Relaxed structures: amorphous Zn72Mg15Sn13 oxide

A learned potential made each cell by melting and quenching, and DFT then relaxed it at 0 K.

A cell of the glass, with its volume free (Mg7O53Sn6Zn34), relaxed in r2SCAN+rVV10:
100
Lattice="10.6316 0 0 0 10.6316 0 0 0 10.6316" pbc="T T T"
O 0.026 8.131 0.235
Mg 7.668 6.609 0.457
O 5.661 2.527 0.571
Zn 7.627 1.757 0.743
O 5.445 8.849 0.83
O 3.299 4.417 0.869
Zn 4.558 7.075 0.902
O 8.114 10.405 0.911
O 0.376 2.536 0.986
Zn 9.805 4.135 1.114
O 6.013 5.762 1.083
Zn 1.27 8.391 1.572
Zn 3.368 0.21 1.748
Zn 4.31 3.013 1.908
O 8.214 3.233 1.872
O 2.909 7.411 1.971
O 0.3 5.47 2.071
O 8.361 7.372 2.112
Zn 2.258 5.554 2.266
O 1.533 10.307 2.339
Zn 6.926 4.673 2.405
Zn 8.821 9.325 2.496
Zn 6.094 9.487 2.483
Sn 0.81 1.579 2.728
O 2.858 2.087 2.825
O 10.587 8.32 3.172
O 4.399 10.235 3.165
O 5.284 4.025 3.258
Sn 9.698 6.478 3.319
O 9.869 0.328 3.537
Mg 3.703 8.395 3.46
Mg 8.917 3.249 3.676
O 0.18 3.028 3.914
O 8.257 5.115 3.9
O 7.349 9.594 3.893
O 5.29 7.538 4.147
O 2.948 5.25 4.152
Zn 3.1 3.372 4.345
Sn 0.729 9.737 4.378
Mg 4.92 5.643 4.486
Zn 6.027 2.866 4.626
Mg 3.637 0.642 4.66
O 7.743 2.167 4.703
O 2.375 8.657 4.836
O 1.651 0.849 4.911
Mg 8.369 0.315 5.05
O 10.533 6.201 5.109
O 4.309 2.363 5.446
Sn 6.325 8.67 5.527
Zn 1.682 5.519 5.583
Zn 0.41 2.213 5.729
O 6.026 4.651 5.818
Zn 7.847 5.526 5.872
O 4.519 9.973 5.857
O 10.36 9.317 6.043
O 7.784 7.417 6.131
Zn 8.266 2.701 6.533
O 1.066 3.862 6.524
Zn 0.063 7.515 6.534
O 7.104 10.279 6.478
O 9.569 1.271 6.584
Sn 3.279 8.527 6.664
O 5.057 7.604 6.906
O 2.011 6.988 6.987
Zn 5.244 0.548 7.185
Sn 5.187 3.613 7.337
O 8.688 4.387 7.273
O 6.587 2.172 7.383
O 3.569 4.758 7.525
Zn 10.161 10.344 7.638
Zn 10.509 4.904 7.75
Zn 2.406 3.205 7.755
Zn 8.292 7.865 7.964
O 9.921 6.791 8.102
O 4.068 2.067 8.163
O 2.947 9.654 8.223
Mg 7.583 0.639 8.255
Zn 5.596 6.686 8.541
Zn 2.658 6.134 8.686
O 8.59 9.653 8.726
O 6.053 4.694 8.877
Zn 7.973 4.087 9.126
O 5.833 10.555 9.071
Zn 2.114 0.511 9.151
O 1.455 2.383 9.158
O 0.261 0.091 9.37
O 1.125 5.156 9.398
O 7.098 7.493 9.468
O 8.401 2.154 9.552
O 3.992 7.185 9.628
Zn 10.285 1.901 9.75
Zn 4.218 9.232 9.735
Zn 4.855 1.433 9.862
Zn 10.444 6.502 9.986
Zn 6.939 9.336 10.194
O 8.917 5.223 10.42
Zn 9.657 9.636 10.383
Zn 1.811 3.679 10.545
O 3.42 0.287 10.561
Zn 5.167 4.434 10.585

A cell of the glass, with its volume free (Mg7O52Sn6Zn33), relaxed in r2SCAN+rVV10:
98
Lattice="10.5424 0 0 0 10.5424 0 0 0 10.5424" pbc="T T T"
O 0.734 1.005 0.143
Zn 4.791 10.081 0.11
O 8.433 2.513 0.222
O 2.692 6.076 0.258
Zn 6.732 1.643 0.534
O 2.851 3.316 0.61
O 0.215 3.802 0.755
Zn 8.093 9.774 0.847
Zn 9.354 5.216 0.98
Zn 6.107 4.579 1.312
O 6.337 10.349 1.3
Zn 0.174 8.087 1.365
O 3.796 0.578 1.544
Sn 9.998 2.052 1.454
Sn 1.812 4.796 1.518
Mg 4.083 6.878 1.486
Zn 1.944 0.289 1.565
O 8.807 8.263 1.78
Zn 4.05 2.514 1.942
O 0.302 6.236 1.914
O 6.096 2.734 2.032
O 7.768 5.326 2.121
O 8.939 0.509 2.208
O 4.241 4.812 2.342
O 5.791 7.404 2.419
O 1.155 9.29 2.485
Sn 7.716 7.179 2.934
Zn 5.268 10.519 2.895
O 0.985 1.524 2.977
O 9.328 2.976 3.141
Zn 7.602 1.92 3.298
O 3.187 7.115 3.315
O 1.461 4.531 3.492
Zn 10.323 10.351 3.452
Zn 5.41 3.954 3.806
Zn 0.444 6.275 3.922
O 3.991 2.371 4.033
Zn 8.569 4.488 4.019
Mg 2.351 8.771 3.967
Zn 3.185 5.232 4.136
O 4.301 9.484 4.181
O 6.527 0.673 4.344
Mg 0.428 3.056 4.317
O 9.037 6.355 4.338
Sn 4.972 7.568 4.302
Zn 2.456 1.257 4.372
O 7.056 3.434 4.651
O 6.996 7.953 4.76
O 5.07 5.61 4.895
O 9.471 9.807 5.083
O 1.694 10.152 5.193
O 1.186 7.492 5.283
Zn 7.573 9.887 5.277
Zn 5.342 1.773 5.427
O 9.816 3.847 5.804
O 1.516 2.28 5.891
O 2.381 5.048 5.988
Zn 8.156 6.829 6.078
O 4.269 7.827 6.21
Zn 7.795 3.66 6.448
Sn 0.307 9.059 6.372
Zn 4.858 9.613 6.534
Zn 3.099 3.295 6.563
O 5.121 3.232 6.736
Zn 5.319 5.216 6.804
O 4.053 0.742 6.869
Sn 2.576 6.865 6.866
Zn 2.173 0.515 6.963
Mg 10.2 2.022 6.976
Mg 0.669 4.553 7.092
O 7.256 5.46 7.118
O 6.75 9.906 7.056
O 9.345 7.905 7.275
O 0.305 0.209 7.589
O 8.295 2.275 7.67
O 1.977 8.641 7.681
O 4.024 6.042 8.133
O 1.173 6.126 8.181
Zn 4.679 2.036 8.32
Zn 7.823 8.775 8.297
Zn 7.316 0.814 8.38
O 0.301 3.166 8.411
O 3.102 3.109 8.537
Zn 10.068 6.883 8.896
Zn 7.17 5.69 9.136
Zn 9.12 3.402 9.207
Zn 5.03 7.289 9.256
O 6.85 7.595 9.341
O 5.697 1.021 9.513
O 8.499 10.178 9.52
Zn 10.451 10.207 9.46
Mg 3.7 4.662 9.648
O 9.016 5.402 9.611
Mg 2.142 7.675 9.617
Zn 1.598 2.606 9.722
O 0.337 8.342 10.011
O 5.589 5.1 10.12
O 3.906 8.38 10.398

A cell of the glass, with its volume free (Mg7O53Sn6Zn34), relaxed in r2SCAN+rVV10:
100
Lattice="10.5624 0 0 0 10.5624 0 0 0 10.5624" pbc="T T T"
O 10.549 8.266 0.035
O 8.085 9.854 0.094
Zn 8.82 6.147 0.367
Mg 6.716 8.168 0.394
Mg 4.329 10.139 0.399
Zn 2.647 4.173 0.743
O 7.491 4.566 0.709
O 2.999 8.514 0.744
O 0.524 0.297 0.922
O 5.053 6.734 0.854
Zn 5.621 4.926 1.114
Mg 1.31 7.055 1.17
Mg 4.969 2.304 1.344
Sn 9.645 9.444 1.417
Zn 6.967 0.23 1.592
Zn 8.183 2.956 1.592
O 10.341 5.655 1.647
O 3.625 0.917 1.732
O 5.701 9.227 1.847
O 8.317 7.707 1.863
Zn 1.727 1.311 2.11
O 6.661 1.975 2.291
O 1.988 3.278 2.294
Sn 4.155 7.811 2.424
O 2.618 6.541 2.62
O 4.866 3.984 2.683
Mg 0.338 4.079 2.85
O 0.304 8.369 2.755
O 8.583 10.42 2.823
O 9.488 2.764 2.986
Sn 9.746 6.758 3.191
Zn 7.134 8.513 3.335
Zn 4.082 0.388 3.527
O 5.596 7.136 3.739
O 3.482 9.2 3.746
O 0.867 0.68 3.795
Zn 3.239 3.572 3.852
Zn 6.232 2.652 4.029
Sn 9.377 1.165 4.235
Zn 5.262 5.279 4.156
O 0.257 5.441 4.302
Zn 0.749 9.357 4.429
Zn 2.081 6.342 4.476
O 8.46 7.199 4.54
O 4.462 1.895 4.604
O 6.591 4.245 5.123
O 3.626 5.394 5.139
O 6.877 9.301 5.077
O 7.61 1.687 5.207
O 1.887 3.387 5.276
O 9.685 10.016 5.423
Zn 1.511 1.561 5.469
Zn 7.774 5.684 5.502
O 1.532 7.942 5.499
Zn 5.706 7.806 5.61
Zn 3.186 8.951 5.64
O 10.171 2.083 6.005
Zn 0.18 4.229 6.006
Mg 8.533 8.5 6.055
Zn 6.801 0.212 6.182
O 2.676 0.275 6.332
Zn 4.202 1.666 6.501
Zn 7.741 3.182 6.478
Zn 2.961 4.498 6.684
O 8.965 4.676 6.698
O 7.17 7.07 6.773
O 4.482 8.436 6.88
Zn 9.839 0.509 7.11
O 1.318 5.34 7.343
Zn 1.06 7.296 7.322
O 9.786 7.908 7.496
O 5.623 0.775 7.595
O 3.767 3.08 7.726
Zn 1.924 10.104 7.919
O 8.11 10.411 7.87
Zn 8.937 6.239 7.98
Zn 4.588 9.819 8.188
O 6.935 3.056 8.347
Zn 6.224 7.162 8.4
O 4.765 5.899 8.617
O 0.212 0.012 8.716
Zn 5.182 4.007 8.746
O 2.242 8.215 8.65
Sn 7.144 1.074 9.146
Mg 9.196 8.907 9.101
Zn 0.969 4.743 9.151
Zn 3.087 2.16 9.34
O 3.157 0.218 9.398
O 9.671 5.135 9.43
Zn 8.288 3.869 9.503
O 7.839 7.267 9.568
O 5.21 8.616 9.592
Sn 3.667 7.158 9.759
O 1.4 2.964 9.898
Zn 0.036 1.575 10.006
O 8.681 2.042 10.205
Zn 1.55 9.535 10.296
O 2.206 5.845 10.375
O 5.776 0.926 10.536
O 4.365 3.54 10.516

A cell of the glass, with its volume free (Mg7O52Sn6Zn33), relaxed in r2SCAN+rVV10:
98
Lattice="10.6015 0 0 0 10.6015 0 0 0 10.6015" pbc="T T T"
Sn 8.784 1.654 0.008
O 7.388 0.295 0.121
O 8.42 3.642 0.24
O 1.437 7.33 0.237
Zn 5.173 9.497 0.169
Mg 6.558 4.271 0.425
Zn 0.853 3.021 0.489
Zn 3.539 3.442 0.538
O 5.41 2.727 0.665
O 9.064 6.815 0.689
Zn 1.473 5.631 1.202
Mg 4.424 6.818 1.251
Sn 0.004 8.224 1.325
O 3.355 5.142 1.44
Zn 2.552 0.29 1.517
O 2.293 2.185 1.455
Zn 7.393 7.007 1.536
O 6.058 5.702 1.639
O 6.38 8.635 1.598
O 4.381 10.546 1.636
Zn 7.822 10.099 1.825
O 1.155 9.778 2.031
O 9.172 1.436 2.064
O 0.242 4.195 2.068
Zn 9.09 3.6 2.237
Zn 5.247 1.671 2.308
O 9.165 8.983 2.665
Zn 4.844 4.696 2.776
O 0.772 6.963 2.794
Zn 0.058 0.522 2.862
O 3.931 7.847 2.868
O 6.576 0.37 3.119
O 7.554 3.521 3.241
Sn 5.235 9.348 3.182
Zn 2.112 2.906 3.325
O 4.13 2.954 3.374
Zn 0.001 5.436 3.713
Zn 2.161 8.037 3.695
Zn 7.753 1.7 3.937
Zn 8.5 7.936 4.159
O 1.113 1.348 4.27
O 5.56 5.281 4.514
O 4.122 10.264 4.526
O 1.138 4.103 4.574
O 8.965 6.079 4.591
O 6.413 8.207 4.58
Zn 7.518 4.741 4.741
Zn 4.828 3.453 5.13
O 1.193 9.105 5.103
Zn 2.326 0.097 5.24
O 6.214 2.184 5.283
O 3.035 6.877 5.303
O 9.067 1.426 5.458
Mg 0.134 2.64 5.497
Sn 5.001 6.975 5.498
Zn 2.209 5.162 5.745
Zn 5.152 0.607 5.843
Mg 10.09 10.077 5.815
O 8.905 8.507 6.009
O 3.576 3.897 6.486
O 8.193 4.005 6.492
Zn 9.567 6.654 6.509
Zn 1.769 7.904 6.557
Mg 7.04 8.893 6.57
O 3.387 0.767 6.791
Sn 7.53 2.122 6.834
O 0.809 6.201 6.78
O 6.785 0.195 6.893
O 5.041 8.436 6.939
O 5.772 5.917 7.063
O 0.854 3.125 7.319
O 0.357 0.113 7.379
Zn 2.636 2.345 7.492
Zn 7.461 5.085 7.947
Zn 3.883 9.774 7.868
O 6.006 2.916 8.053
Zn 10.495 1.734 8.227
Sn 4.614 4.517 8.181
Mg 1.201 4.919 8.243
O 2.25 8.765 8.241
O 3.037 5.711 8.442
O 9.041 6.121 8.435
O 8.487 1.538 8.554
O 7.256 8.513 8.579
Zn 5.703 7.315 8.684
Mg 7.06 10.441 8.832
Zn 0.632 9.618 8.879
O 3.51 3.026 9.194
O 5.074 10.581 9.197
O 6.086 5.28 9.432
Zn 8.802 7.827 9.416
Zn 5.127 1.843 9.502
Zn 2.74 7.313 9.455
O 0.734 4.63 10.068
O 0.105 1.515 10.171
Zn 9.531 5.213 10.181
O 4.512 7.771 10.161
O 9.963 9.184 10.203

A cell of the glass, with its volume free (Mg7O53Sn6Zn34), relaxed in r2SCAN+rVV10:
100
Lattice="10.6694 0 0 0 10.6694 0 0 0 10.6694" pbc="T T T"
O 0.358 10.014 0.103
Zn 1.927 8.605 0.571
Sn 5.258 7.451 0.71
O 3.177 7.159 0.791
O 7.251 7.972 0.904
Zn 7.404 4.227 0.952
O 7.771 0.507 1.06
O 1.955 1.414 1.093
O 9.629 2.662 1.108
O 8.696 5.547 1.077
O 0.945 4.75 1.402
O 5.049 9.314 1.499
Zn 3.782 2.012 1.675
Zn 0.799 2.834 1.735
Sn 3.001 5.314 1.674
Zn 0.765 0.048 1.945
O 5.188 6.017 2.124
Zn 7.028 9.68 2.122
O 6.718 3.088 2.287
Zn 9.916 5.03 2.469
O 1.854 9.157 2.498
Sn 8.404 1.885 2.559
O 3.809 3.7 2.592
O 9.908 0.525 2.966
Zn 3.758 9.47 3.077
O 4.135 0.74 3.207
Mg 5.561 4.424 3.422
O 2.205 5.935 3.415
Zn 1.174 7.604 3.388
O 1.308 2.622 3.602
O 10.046 6.676 3.577
O 7.218 0.677 3.721
O 9.117 3.527 3.792
Zn 5.752 7.164 3.755
O 7.226 8.6 3.8
Zn 2.506 1.231 4.121
Zn 5.59 1.638 4.1
Zn 2.514 4.044 4.346
O 7.077 5.876 4.322
O 4.335 8.223 4.464
Zn 10.359 0.091 4.73
Sn 8.489 7.325 4.778
Zn 10.571 2.86 4.947
O 6.096 3.235 5.029
O 4.132 5.086 4.997
Zn 7.629 10.076 5.134
Mg 7.848 4.282 5.247
Mg 0.305 5.831 5.219
O 1.621 10.592 5.27
Zn 3.215 6.752 5.377
O 1.39 7.38 5.389
O 9.455 9.06 5.427
O 3.453 2.3 5.598
O 1.002 4.186 5.856
O 10.055 1.406 6.124
O 9.213 5.943 6.058
Zn 0.781 8.949 6.094
Zn 5 8.639 6.278
Sn 4.645 3.747 6.416
Zn 2.76 0.836 6.706
O 6.864 8.209 6.712
O 7.242 0.28 6.783
O 8.231 3.594 7.064
O 4.147 10.216 7.081
Zn 8.404 1.728 7.161
O 3.631 7.41 7.267
O 5.72 5.161 7.457
Zn 1.418 3.546 7.624
Zn 5.546 0.706 7.72
Zn 0.203 0.736 7.77
O 3.199 4.276 7.826
Zn 9.366 5.053 7.777
Zn 6.636 6.77 7.934
O 1.028 9.574 7.872
O 5.267 2.561 7.997
Mg 7.472 9.513 8.135
Zn 3.01 8.957 8.186
O 1.89 1.671 8.318
Zn 6.808 3.898 8.404
Zn 3.994 5.929 8.542
O 9.351 1.143 8.927
O 0.02 4.162 8.915
O 8.117 6.015 8.941
Zn 0.115 8.666 9.217
Zn 3.837 3.093 9.422
O 8.823 8.862 9.409
O 6.254 10.496 9.358
O 5.347 7.01 9.489
Zn 9.471 2.895 9.846
Zn 1.84 0.63 9.995
O 7.463 3.177 10.01
O 3.004 9.682 9.957
Mg 1.011 5.258 10.197
O 0.121 7.055 10.267
Zn 6.605 1.506 10.433
O 3.044 4.678 10.377
Mg 9.137 10.574 10.445
Sn 8.709 7.086 10.498
Mg 4.694 10.395 10.517
O 4.606 1.71 10.64

A cell of the glass, with its volume free (Mg7O52Sn6Zn33), relaxed in r2SCAN+rVV10:
98
Lattice="10.6011 0 0 0 10.6011 0 0 0 10.6011" pbc="T T T"
O 10.576 5.827 0.18
Zn 0.047 1.585 0.416
O 2.807 4.441 0.486
Zn 8.465 9.905 0.48
Sn 4.277 3.039 0.637
O 5.659 4.606 0.586
O 3.796 7.206 0.58
O 5.608 1.565 0.713
Sn 9.441 4.31 0.713
Zn 4.437 8.999 0.726
Mg 1.745 6.713 0.787
Zn 9.448 7.303 0.826
O 2.737 1.805 1.308
O 0.73 8.421 1.321
O 7.892 3.072 1.513
O 9.711 0.425 1.651
O 0.179 3.245 1.776
O 8.382 5.703 1.794
Zn 4.036 5.927 2.011
O 8.605 8.651 1.988
Mg 1.961 4.022 2.198
O 5.517 9.263 2.195
Zn 5.337 0.633 2.368
Sn 6.628 4.536 2.357
O 2.199 5.905 2.605
Zn 8.473 1.526 2.744
O 4.785 3.554 2.725
Sn 10.458 9.386 2.877
Zn 2.324 1.343 3.079
O 5.569 6.251 3.177
O 6.943 0.589 3.481
Zn 7.394 9.095 3.494
Zn 9.18 6.03 3.622
Zn 4.824 8.161 3.617
O 1.229 10.577 3.744
Zn 0.079 3.282 3.834
O 2.053 3.039 4.033
O 4.187 0.799 4.133
O 7.609 4.538 4.094
O 0.136 7.814 4.234
Mg 1.701 6.61 4.334
O 9.3 2.168 4.353
O 3.133 8.167 4.432
O 9.137 9.851 4.417
Zn 4.273 2.947 4.528
O 0.081 5.122 4.455
O 8.058 7.288 4.629
Mg 6.619 6.023 4.82
Zn 2.782 10.065 4.8
O 5.951 9.072 5.098
Sn 6.052 0.521 5.342
Zn 7.833 3.008 5.332
O 5.969 2.555 5.532
Zn 9.71 0.758 5.652
Sn 9.411 8.3 5.775
Zn 1.772 3.131 6.158
Zn 10.103 5.02 6.256
O 2.369 6.297 6.267
O 7.846 0.709 6.408
O 3.618 3.504 6.35
Zn 3.093 8.067 6.419
O 6 5.838 6.603
Zn 4.072 5.394 6.725
O 0.46 1.846 6.785
Zn 6.161 7.926 6.783
O 2.633 9.97 6.77
O 8.765 3.822 6.888
O 10.209 9.763 6.985
O 10 6.777 7.069
O 5.248 0.661 7.266
O 7.913 8.406 7.288
Zn 1.141 0.197 7.625
Mg 4.75 2.561 7.651
Zn 7.205 4.571 7.717
O 4.543 8.117 7.764
O 1.018 4.345 7.851
Zn 1.159 6.376 7.864
Zn 7.032 1.257 8.012
Zn 10.127 2.989 8.112
Zn 4.151 10.013 8.122
Zn 8.758 9.899 8.291
Zn 8.71 7.095 8.595
O 6.444 2.988 8.677
O 4.06 5.379 8.702
Mg 2.543 4.192 9.152
Zn 3.625 7.274 9.249
O 3.557 2.483 9.29
O 7.631 5.713 9.3
O 1.686 7.448 9.334
Zn 5.753 5.557 9.548
O 0.862 0.392 9.628
O 7.851 0.422 9.628
O 9.361 8.56 9.795
O 9.445 2.845 9.913
O 3.568 9.83 9.916
Zn 0.765 9.036 10.004
Zn 2.71 0.898 10.142
Mg 7.264 2.22 10.396
